Relaxed structures from a DFT study of Si(OEt)4 adsorbed on β-Si3N4(0001) with 6.0 NH2 and 6.0 NH per nm²

They can include metastable forms and reference structures, such as a clean host or a free molecule. Learned potentials proposed many of the starting structures, and made any amorphous part.

A slab (C8H65N69O4Si46), relaxed in r2SCAN+rVV10 with the first 60 atoms held:
192
Lattice="13.1581 0 0 -6.5791 11.3953 0 0 0 33" pbc="T T F"
H 10.907 0.976 5
H 6.859 1.361 5
H 1.971 1.461 5
H 4.328 4.775 5
H 0.28 5.159 5
H 8.55 5.26 5
H -2.251 8.573 5
H 6.859 8.957 5
H 1.971 9.058 5
H 4.546 1.866 5.36
H -0.657 2.727 5.36
H 9.268 3.005 5.359
H -2.033 5.664 5.36
H 5.922 6.525 5.36
H 2.689 6.803 5.359
H 4.546 9.463 5.36
H -0.657 10.323 5.36
H -3.89 10.602 5.359
N 8.772 0 6.197
Si 10.487 0.212 6.197
Si 7.731 1.379 6.197
Si 1.52 2.207 6.197
N -0.203 2.392 6.197
N 4.609 2.426 6.197
N 8.752 2.779 6.197
N 2.193 3.798 6.197
Si 3.908 4.011 6.197
Si 1.152 5.177 6.197
Si 8.099 6.006 6.197
N -1.97 6.225 6.197
N 6.376 6.191 6.197
N 2.173 6.577 6.197
N -4.386 7.597 6.197
Si -2.672 7.809 6.197
Si 7.731 8.975 6.197
Si 1.52 9.804 6.197
N -0.203 9.989 6.197
N 4.609 10.023 6.197
N -4.406 10.375 6.197
N 4.386 0 7.649
N 10.985 1.02 7.649
N 1.97 1.372 7.649
N 6.782 1.406 7.649
Si 5.059 1.591 7.649
Si -1.152 2.42 7.649
Si 9.251 3.586 7.649
N -2.193 3.799 7.649
N 4.406 4.818 7.649
N 0.203 5.205 7.649
N 8.549 5.171 7.649
Si -1.52 5.389 7.649
Si 5.427 6.218 7.649
Si 2.672 7.384 7.649
N 4.386 7.597 7.649
N -2.173 8.617 7.649
N 1.97 8.969 7.649
N 6.782 9.003 7.649
Si 5.059 9.188 7.649
Si -1.152 10.017 7.649
Si -3.908 11.183 7.649
N 8.772 0 9.133
Si 10.493 0.2 9.102
Si 7.737 1.39 9.102
Si 1.506 2.207 9.103
N -0.219 2.392 9.095
N 4.617 2.412 9.096
N 8.76 2.791 9.094
N 2.193 3.798 9.133
Si 3.914 3.998 9.102
Si 1.159 5.189 9.102
Si 8.085 6.007 9.1
N -1.961 6.211 9.095
N 6.36 6.19 9.094
N 2.181 6.591 9.095
N -4.386 7.597 9.129
Si -2.665 7.797 9.103
Si 7.738 8.987 9.102
Si 1.506 9.805 9.102
N -0.219 9.989 9.095
N 4.617 10.011 9.095
N -4.398 10.39 9.096
N 10.991 1.003 10.557
N 1.952 1.376 10.559
N 6.795 1.422 10.558
Si 5.074 1.585 10.557
Si -1.163 2.408 10.556
Si 9.246 3.601 10.555
N -2.193 3.798 10.648
N 4.411 4.801 10.557
N 0.216 5.219 10.558
N 8.53 5.173 10.553
Si -1.505 5.385 10.557
Si 5.415 6.209 10.554
Si 2.669 7.402 10.555
N 4.387 7.599 10.647
N -2.166 8.596 10.557
N 1.953 8.974 10.557
N 6.796 9.019 10.554
Si 5.078 9.186 10.557
Si -1.163 10.003 10.557
Si -3.914 11.196 10.56
N -2.194 11.393 10.651
N -0.157 2.424 11.939
N 4.559 2.45 11.939
N 8.757 2.724 11.938
N -2.023 6.245 11.94
N 6.418 6.222 11.935
N 2.18 6.523 11.937
N -0.153 10.022 11.935
N 4.565 10.053 11.938
N -4.411 10.324 11.944
Si 10.479 0.228 12.021
Si 7.725 1.364 12.021
Si 1.537 2.209 12.021
Si 3.898 4.025 12.018
Si 1.148 5.163 12.018
Si 8.114 6.01 12.012
Si -2.683 7.822 12.023
Si 7.72 8.958 12.024
Si 1.54 9.808 12.019
N 8.774 0.003 12.188
N 2.194 3.799 12.188
N 8.771 7.597 12.172
H 4.144 1.818 12.622
H 9.517 2.677 12.618
H -0.498 3.101 12.621
H -2.451 5.612 12.615
H 2.934 6.482 12.622
H 6.089 6.921 12.602
H 4.162 9.42 12.627
H -3.65 10.269 12.622
H -0.498 10.692 12.621
N 10.92 1.133 13.428
N 6.725 1.302 13.431
N 2.09 1.374 13.434
N 4.351 4.923 13.429
N 0.148 5.109 13.431
N 8.657 5.177 13.424
N -2.227 8.719 13.421
N 6.724 8.864 13.424
N 2.097 8.973 13.429
H 8.354 4.217 13.515
H 5.338 5.123 13.527
H -0.516 5.865 13.537
H -1.245 8.926 13.533
H 1.772 0.422 13.552
H 11.902 1.326 13.563
H 6.057 2.048 13.56
H 1.776 8.024 13.557
H 6.065 9.602 13.618
H 10.485 0.814 14.283
H 7.221 1.095 14.287
H 1.994 1.906 14.288
H 3.963 4.555 14.288
H 0.665 4.952 14.286
H 8.471 5.707 14.269
H -2.644 8.426 14.295
H 7.163 8.488 14.255
H 2.015 9.508 14.283
H -2.546 6.121 15.023
H -1.611 3.847 15.115
H 5.774 6.814 15.311
H -3.2 10.399 15.365
H 9.859 3.819 15.623
H 6.908 4.598 15.578
H -4.859 9.852 15.602
C -2.303 4.173 15.893
O 7.69 7.203 15.858
C -2.293 5.679 15.992
C -3.881 9.944 16.088
C 6.416 6.618 16.174
H -1.304 6.051 16.281
C 6.517 5.132 16.446
O -3.357 8.636 16.367
H 5.527 4.731 16.675
H -2.017 3.722 16.846
Si -4.227 7.372 16.907
O -3.232 6.099 16.993
H 5.997 7.138 17.04
H 2.256 0.392 17.089
H 7.171 4.934 17.299
C -3.978 10.783 17.343
H -3.003 10.865 17.825
H -4.682 10.347 18.053
O 8.268 7.55 18.38
H -2.314 8.011 19.155
H 9.231 6.136 19.538
C 8.906 7.179 19.605
C -3.079 8.077 19.932
H -3.397 9.117 20.014
H 8.139 7.248 20.38
H -2.63 7.776 20.881

A slab (C8H65N69O4Si46), relaxed in r2SCAN+rVV10 with the first 60 atoms held:
192
Lattice="13.1581 0 0 -6.5791 11.3953 0 0 0 33" pbc="T T F"
H 10.907 0.976 5
H 6.859 1.361 5
H 1.971 1.461 5
H 4.328 4.775 5
H 0.28 5.159 5
H 8.55 5.26 5
H -2.251 8.573 5
H 6.859 8.957 5
H 1.971 9.058 5
H 4.546 1.866 5.36
H -0.657 2.727 5.36
H 9.268 3.005 5.359
H -2.033 5.664 5.36
H 5.922 6.525 5.36
H 2.689 6.803 5.359
H 4.546 9.463 5.36
H -0.657 10.323 5.36
H -3.89 10.602 5.359
N 8.772 0 6.197
Si 10.487 0.212 6.197
Si 7.731 1.379 6.197
Si 1.52 2.207 6.197
N -0.203 2.392 6.197
N 4.609 2.426 6.197
N 8.752 2.779 6.197
N 2.193 3.798 6.197
Si 3.908 4.011 6.197
Si 1.152 5.177 6.197
Si 8.099 6.006 6.197
N -1.97 6.225 6.197
N 6.376 6.191 6.197
N 2.173 6.577 6.197
N -4.386 7.597 6.197
Si -2.672 7.809 6.197
Si 7.731 8.975 6.197
Si 1.52 9.804 6.197
N -0.203 9.989 6.197
N 4.609 10.023 6.197
N -4.406 10.375 6.197
N 4.386 0 7.649
N 10.985 1.02 7.649
N 1.97 1.372 7.649
N 6.782 1.406 7.649
Si 5.059 1.591 7.649
Si -1.152 2.42 7.649
Si 9.251 3.586 7.649
N -2.193 3.799 7.649
N 4.406 4.818 7.649
N 0.203 5.205 7.649
N 8.549 5.171 7.649
Si -1.52 5.389 7.649
Si 5.427 6.218 7.649
Si 2.672 7.384 7.649
N 4.386 7.597 7.649
N -2.173 8.617 7.649
N 1.97 8.969 7.649
N 6.782 9.003 7.649
Si 5.059 9.188 7.649
Si -1.152 10.017 7.649
Si -3.908 11.183 7.649
N 8.772 0.001 9.132
Si 10.493 0.201 9.102
Si 7.737 1.391 9.103
Si 1.506 2.208 9.101
N -0.219 2.392 9.094
N 4.617 2.413 9.095
N 8.76 2.792 9.096
N 2.193 3.798 9.13
Si 3.913 3.998 9.101
Si 1.159 5.189 9.104
Si 8.085 6.006 9.101
N -1.962 6.212 9.095
N 6.361 6.191 9.094
N 2.181 6.591 9.095
N -4.386 7.597 9.133
Si -2.665 7.797 9.102
Si 7.738 8.988 9.102
Si 1.506 9.805 9.102
N -0.219 9.989 9.095
N 4.617 10.01 9.094
N -4.398 10.389 9.095
N 10.991 1.002 10.557
N 1.952 1.375 10.554
N 6.795 1.421 10.559
Si 5.074 1.588 10.559
Si -1.163 2.409 10.555
Si 9.248 3.601 10.557
N 4.411 4.802 10.554
N 0.218 5.221 10.558
N 8.533 5.175 10.555
Si -1.501 5.387 10.558
Si 5.415 6.207 10.554
Si 2.664 7.4 10.559
N 4.384 7.595 10.649
N -2.17 8.601 10.557
N 1.951 8.974 10.557
N 6.794 9.018 10.556
Si 5.073 9.182 10.555
Si -1.163 10.006 10.557
Si -3.912 11.198 10.557
N 4.385 0 10.651
N -2.192 3.799 10.651
N -0.155 2.426 11.935
N 4.558 2.453 11.939
N 8.755 2.726 11.942
N 6.424 6.221 11.934
N -2.018 6.254 11.936
N 2.165 6.53 11.944
N -0.158 10.018 11.939
N 4.556 10.045 11.936
N -4.405 10.321 11.943
Si 10.478 0.225 12.02
Si 7.724 1.363 12.022
Si 1.54 2.215 12.013
Si 3.895 4.029 12.016
Si 1.14 5.164 12.03
Si 8.118 6.01 12.014
Si -2.681 7.825 12.02
Si 7.72 8.96 12.019
Si 1.537 9.806 12.021
N 8.772 0.001 12.186
N 2.192 3.804 12.177
N -4.387 7.6 12.188
H 4.134 1.825 12.621
H 9.515 2.671 12.62
H -0.487 3.122 12.603
H -2.418 5.622 12.627
H 2.917 6.491 12.632
H 6.084 6.903 12.611
H 4.134 9.411 12.615
H -3.642 10.264 12.617
H -0.497 10.698 12.62
N 10.933 1.125 13.419
N 6.72 1.295 13.428
N 2.098 1.387 13.423
N 4.352 4.933 13.418
N 0.146 5.078 13.43
N 8.675 5.177 13.427
N -2.238 8.725 13.429
N 6.707 8.881 13.417
N 2.096 8.977 13.431
H 1.817 0.419 13.501
H 11.909 1.367 13.517
H 5.337 5.134 13.521
H -1.257 8.933 13.55
H 6.051 2.04 13.56
H 8.353 4.227 13.553
H -0.514 5.812 13.629
H 1.777 8.029 13.574
H 6.032 9.618 13.56
H 10.569 0.781 14.297
H 7.209 1.076 14.285
H 1.892 1.902 14.272
H 0.52 4.637 14.26
H 3.96 4.571 14.275
H 8.574 5.716 14.276
H -2.647 8.378 14.286
H 7.17 8.618 14.275
H 2.038 9.52 14.282
H -1.934 3.618 14.761
H 0.365 0.159 15.237
H -4.411 9.848 15.353
H 9.275 2.288 15.492
H 3.68 2.624 15.531
H 2.833 0.035 15.741
H 2.446 4.827 15.694
C 11.088 3.397 15.823
O 1.108 3.323 15.949
H 9.024 3.978 15.936
C 9.639 3.097 16.128
C -4.438 10.659 16.084
O -1.27 2.25 16.157
C -5.841 11.21 16.207
C 2.276 4.017 16.409
H -1.731 4.267 16.399
C 3.477 3.098 16.495
H 6.626 10.44 16.566
H 4.362 3.665 16.794
Si 0.166 2.384 16.9
H -4.09 10.28 17.046
O 0.725 0.885 17.157
H 3.309 2.311 17.233
H 9.514 2.807 17.172
H 2.064 4.469 17.382
O 0.131 3.126 18.346
H 11.11 1.545 18.864
H 10.869 3.177 19.506
C 11.421 2.246 19.641
C -0.246 2.499 19.572
H 0.309 1.562 19.685
H 0.067 3.176 20.37
H 11.154 1.823 20.611

A slab (C8H65N69O4Si46), relaxed in r2SCAN+rVV10 with the first 60 atoms held:
192
Lattice="13.1581 0 0 -6.5791 11.3953 0 0 0 33" pbc="T T F"
H 10.907 0.976 5
H 6.859 1.361 5
H 1.971 1.461 5
H 4.328 4.775 5
H 0.28 5.159 5
H 8.55 5.26 5
H -2.251 8.573 5
H 6.859 8.957 5
H 1.971 9.058 5
H 4.546 1.866 5.36
H -0.657 2.727 5.36
H 9.268 3.005 5.359
H -2.033 5.664 5.36
H 5.922 6.525 5.36
H 2.689 6.803 5.359
H 4.546 9.463 5.36
H -0.657 10.323 5.36
H -3.89 10.602 5.359
N 8.772 0 6.197
Si 10.487 0.212 6.197
Si 7.731 1.379 6.197
Si 1.52 2.207 6.197
N -0.203 2.392 6.197
N 4.609 2.426 6.197
N 8.752 2.779 6.197
N 2.193 3.798 6.197
Si 3.908 4.011 6.197
Si 1.152 5.177 6.197
Si 8.099 6.006 6.197
N -1.97 6.225 6.197
N 6.376 6.191 6.197
N 2.173 6.577 6.197
N -4.386 7.597 6.197
Si -2.672 7.809 6.197
Si 7.731 8.975 6.197
Si 1.52 9.804 6.197
N -0.203 9.989 6.197
N 4.609 10.023 6.197
N -4.406 10.375 6.197
N 4.386 0 7.649
N 10.985 1.02 7.649
N 1.97 1.372 7.649
N 6.782 1.406 7.649
Si 5.059 1.591 7.649
Si -1.152 2.42 7.649
Si 9.251 3.586 7.649
N -2.193 3.799 7.649
N 4.406 4.818 7.649
N 0.203 5.205 7.649
N 8.549 5.171 7.649
Si -1.52 5.389 7.649
Si 5.427 6.218 7.649
Si 2.672 7.384 7.649
N 4.386 7.597 7.649
N -2.173 8.617 7.649
N 1.97 8.969 7.649
N 6.782 9.003 7.649
Si 5.059 9.188 7.649
Si -1.152 10.017 7.649
Si -3.908 11.183 7.649
N 8.772 0 9.132
Si 10.493 0.2 9.102
Si 7.738 1.39 9.102
Si 1.506 2.208 9.102
N -0.219 2.391 9.095
N 4.617 2.413 9.095
N 8.761 2.791 9.093
N 2.191 3.798 9.13
Si 3.913 3.998 9.101
Si 1.158 5.189 9.102
Si 8.085 6.006 9.101
N -1.962 6.212 9.095
N 6.36 6.19 9.095
N 2.179 6.59 9.094
N -4.386 7.597 9.132
Si -2.665 7.798 9.103
Si 7.738 8.988 9.102
Si 1.505 9.805 9.102
N -0.22 9.989 9.096
N 4.617 10.009 9.095
N -4.398 10.39 9.096
N 10.994 0.999 10.557
N 1.953 1.378 10.558
N 6.796 1.421 10.557
Si 5.076 1.59 10.558
Si -1.162 2.407 10.557
Si 9.249 3.601 10.553
N -2.191 3.798 10.648
N 4.406 4.802 10.553
N 0.214 5.221 10.557
N 8.533 5.174 10.554
Si -1.506 5.386 10.558
Si 5.413 6.206 10.555
Si 2.665 7.4 10.556
N 4.383 7.596 10.646
N -2.168 8.6 10.559
N 1.95 8.972 10.557
N 6.794 9.017 10.556
Si 5.074 9.181 10.555
Si -1.163 10.006 10.559
Si -3.912 11.199 10.558
N 4.387 0.002 10.652
N -0.157 2.417 11.941
N 4.563 2.459 11.94
N 8.77 2.713 11.931
N -2.023 6.248 11.941
N 6.419 6.217 11.932
N 2.171 6.526 11.94
N -0.158 10.019 11.942
N 4.563 10.042 11.938
N -4.406 10.323 11.94
Si 10.479 0.219 12.016
Si 7.731 1.357 12.017
Si 1.539 2.212 12.019
Si 3.896 4.032 12.019
Si 1.141 5.164 12.02
Si 8.112 6.01 12.014
Si -2.685 7.823 12.022
Si 7.72 8.961 12.02
Si 1.536 9.803 12.021
N 2.191 3.802 12.182
N 8.769 7.599 12.185
N 2.197 11.39 12.181
H 4.149 1.827 12.624
H 9.532 2.664 12.607
H -0.495 3.1 12.62
H -2.447 5.617 12.621
H 2.931 6.484 12.618
H 6.061 6.859 12.636
H 4.143 9.41 12.619
H -3.65 10.276 12.622
H -0.493 10.698 12.624
N 10.925 1.114 13.43
N 6.73 1.308 13.421
N 2.103 1.384 13.432
H 8.331 4.188 13.431
N 4.326 4.936 13.428
N 0.139 5.088 13.427
N 8.659 5.146 13.407
N -2.245 8.724 13.432
N 6.722 8.901 13.433
N 2.097 8.973 13.432
H 6.062 2.061 13.509
H 1.791 0.433 13.568
H 11.911 1.304 13.552
H -0.538 5.826 13.561
H 1.778 8.023 13.565
H -1.265 8.93 13.563
H 6.056 9.652 13.55
H 5.305 5.039 13.654
H 10.508 0.762 14.282
H 7.218 1.169 14.296
H 2.027 1.925 14.282
H 3.808 4.677 14.257
H 0.628 4.873 14.285
H 8.417 5.601 14.279
H -2.669 8.386 14.286
H 7.238 8.731 14.285
H 2.015 9.511 14.283
H 8.873 2.937 15.087
H 4.765 2.856 15.173
H -1.834 3.228 15.208
H 5.632 6.803 15.265
H -2.639 4.767 15.497
H 5.001 1.163 15.605
H 8.083 7.09 15.702
C 10.682 3.769 15.905
O 6.33 4.991 15.859
C 5.008 2.18 16.001
C 9.365 3.047 16.059
C 6.09 6.37 16.158
O 6.347 2.438 16.439
H 9.514 2.041 16.468
C 7.359 7.116 16.52
H 7.125 8.162 16.734
H 3 2.074 16.751
H -1.971 3.856 16.87
Si 6.911 3.89 16.909
O 8.527 3.774 16.964
H 5.372 6.435 16.981
C 3.998 2.326 17.119
H 7.829 6.685 17.405
H 3.976 3.347 17.506
H 4.237 1.655 17.945
O 6.436 4.392 18.383
H 6.974 1.862 19.247
H 8.125 4.07 19.528
C 7.037 3.988 19.613
C 6.639 2.579 19.999
H 5.555 2.498 20.09
H 6.701 4.702 20.368
H 7.089 2.31 20.957

A slab (C8H65N69O4Si46), relaxed in r2SCAN+rVV10 with the first 60 atoms held:
192
Lattice="13.1581 0 0 -6.5791 11.3953 0 0 0 33" pbc="T T F"
H 10.907 0.976 5
H 6.859 1.361 5
H 1.971 1.461 5
H 4.328 4.775 5
H 0.28 5.159 5
H 8.55 5.26 5
H -2.251 8.573 5
H 6.859 8.957 5
H 1.971 9.058 5
H 4.546 1.866 5.36
H -0.657 2.727 5.36
H 9.268 3.005 5.359
H -2.033 5.664 5.36
H 5.922 6.525 5.36
H 2.689 6.803 5.359
H 4.546 9.463 5.36
H -0.657 10.323 5.36
H -3.89 10.602 5.359
N 8.772 0 6.197
Si 10.487 0.212 6.197
Si 7.731 1.379 6.197
Si 1.52 2.207 6.197
N -0.203 2.392 6.197
N 4.609 2.426 6.197
N 8.752 2.779 6.197
N 2.193 3.798 6.197
Si 3.908 4.011 6.197
Si 1.152 5.177 6.197
Si 8.099 6.006 6.197
N -1.97 6.225 6.197
N 6.376 6.191 6.197
N 2.173 6.577 6.197
N -4.386 7.597 6.197
Si -2.672 7.809 6.197
Si 7.731 8.975 6.197
Si 1.52 9.804 6.197
N -0.203 9.989 6.197
N 4.609 10.023 6.197
N -4.406 10.375 6.197
N 4.386 0 7.649
N 10.985 1.02 7.649
N 1.97 1.372 7.649
N 6.782 1.406 7.649
Si 5.059 1.591 7.649
Si -1.152 2.42 7.649
Si 9.251 3.586 7.649
N -2.193 3.799 7.649
N 4.406 4.818 7.649
N 0.203 5.205 7.649
N 8.549 5.171 7.649
Si -1.52 5.389 7.649
Si 5.427 6.218 7.649
Si 2.672 7.384 7.649
N 4.386 7.597 7.649
N -2.173 8.617 7.649
N 1.97 8.969 7.649
N 6.782 9.003 7.649
Si 5.059 9.188 7.649
Si -1.152 10.017 7.649
Si -3.908 11.183 7.649
N 8.772 0 9.133
Si 10.493 0.201 9.102
Si 7.737 1.391 9.102
Si 1.506 2.208 9.101
N -0.219 2.392 9.094
N 4.617 2.413 9.095
N 8.76 2.792 9.095
N 2.193 3.799 9.129
Si 3.914 3.999 9.103
Si 1.16 5.189 9.102
Si 8.085 6.007 9.102
N -1.962 6.212 9.095
N 6.36 6.191 9.094
N 2.181 6.591 9.096
N -4.386 7.597 9.133
Si -2.665 7.797 9.102
Si 7.737 8.987 9.102
Si 1.506 9.804 9.102
N -0.219 9.989 9.095
N 4.617 10.01 9.096
N -4.398 10.388 9.094
N 4.386 0 10.649
N 10.99 1.004 10.557
N 1.951 1.374 10.552
N 6.794 1.42 10.557
Si 5.073 1.588 10.558
Si -1.161 2.41 10.556
Si 9.249 3.603 10.556
N -2.191 3.8 10.65
N 4.412 4.8 10.556
N 0.218 5.22 10.555
N 8.534 5.176 10.556
Si -1.5 5.387 10.557
Si 5.416 6.205 10.556
Si 2.666 7.398 10.559
N -2.168 8.6 10.557
N 1.952 8.973 10.558
N 6.794 9.018 10.558
Si 5.074 9.183 10.557
Si -1.164 10.006 10.556
Si -3.912 11.198 10.555
N 4.385 7.596 10.651
N -0.157 2.42 11.938
N 4.56 2.45 11.939
N 8.755 2.726 11.938
N 6.428 6.227 11.932
N -2.013 6.254 11.938
N 2.172 6.525 11.945
N -0.159 10.019 11.94
N 4.559 10.049 11.94
N -4.403 10.319 11.937
Si 10.474 0.228 12.018
Si 7.722 1.367 12.02
Si 1.541 2.208 12.015
Si 3.899 4.026 12.024
Si 1.144 5.159 12.021
Si 8.12 6.008 12.018
Si -2.679 7.825 12.019
Si 7.724 8.959 12.019
Si 1.535 9.808 12.017
N 8.77 0.002 12.186
N 2.194 3.797 12.174
N -4.383 7.598 12.188
H 4.142 1.823 12.626
H 9.507 2.687 12.624
H -0.486 3.116 12.607
H -2.415 5.621 12.629
H 2.938 6.463 12.617
H 6.085 6.899 12.617
H 4.139 9.416 12.621
H -3.646 10.275 12.618
H -0.496 10.703 12.617
N 10.925 1.13 13.427
N 6.723 1.3 13.429
N 2.098 1.371 13.419
N 4.355 4.933 13.416
N 0.149 5.076 13.425
N 8.673 5.174 13.43
N -2.24 8.728 13.43
N 6.723 8.894 13.429
N 2.092 8.975 13.43
H 1.777 0.419 13.533
H 11.909 1.34 13.525
H 5.341 5.135 13.506
H 1.783 8.018 13.544
H 6.058 2.047 13.572
H 8.345 4.226 13.557
H -0.501 5.824 13.615
H -1.259 8.932 13.56
H 6.051 9.638 13.557
H 10.536 0.769 14.287
H 7.221 1.086 14.282
H 1.973 1.917 14.262
H 3.978 4.604 14.297
H 0.601 4.716 14.256
H 8.577 5.709 14.282
H -2.663 8.386 14.282
H 7.217 8.687 14.286
H 1.982 9.505 14.284
H 4.58 0.334 14.95
H 2.096 6.161 15.279
H 4.414 7.027 15.304
H -0.845 3.311 15.41
H -0.052 0.941 15.638
O 1.143 3.342 15.813
C 4.519 0.169 16.026
H 2.427 0.636 16.142
H 3.332 8.179 16.089
C -0.188 3.009 16.23
C 2.682 6.137 16.205
C 3.77 7.183 16.171
H -2.196 10.495 16.203
O 3.287 4.844 16.334
O 3.583 2.339 16.399
H 5.461 0.481 16.483
C -0.333 1.53 16.514
C 3.366 0.944 16.616
Si 2.485 3.488 16.719
H 11.787 1.3 16.762
H 1.996 6.309 17.044
H -0.444 3.597 17.116
H 4.374 7.137 17.079
H 0.293 1.233 17.358
H 3.274 0.756 17.693
O 1.971 3.449 18.268
H 3.822 3.032 19.113
C 2.881 3.533 19.368
H 3.109 4.587 19.558
H 2.046 1.838 20.396
C 2.248 2.894 20.581
H 1.306 3.386 20.822
H 2.913 2.973 21.443

The free adsorbate (C8H20O4Si), relaxed in r2SCAN+rVV10:
33
C8H20O4Si
Si -0.13 0.164 -0.124
C -2.539 -1.948 -1.224
C -2.65 -0.484 -0.852
O -1.428 0.213 -1.1
H -1.786 -2.447 -0.612
H -2.259 -2.055 -2.273
H -3.496 -2.45 -1.07
H -2.927 -0.371 0.2
H -3.414 0.01 -1.457
C 1.135 0.957 2.895
C 0.053 -0.051 2.57
O -0.675 0.314 1.398
H 1.649 0.676 3.816
H 1.872 1.008 2.091
H 0.705 1.951 3.028
H 0.484 -1.048 2.434
H -0.677 -0.106 3.381
C 2.065 -3.003 -1.02
C 1.409 -1.678 -1.326
O 0.714 -1.226 -0.163
H 2.771 -2.897 -0.195
H 1.317 -3.745 -0.738
H 2.606 -3.37 -1.894
H 2.154 -0.93 -1.615
H 0.7 -1.782 -2.156
C 0.093 3.524 0.072
C 0.461 2.625 -1.089
O 0.871 1.331 -0.645
H 0.933 3.623 0.761
H -0.175 4.518 -0.292
H -0.757 3.119 0.624
H -0.382 2.521 -1.779
H 1.304 3.04 -1.645
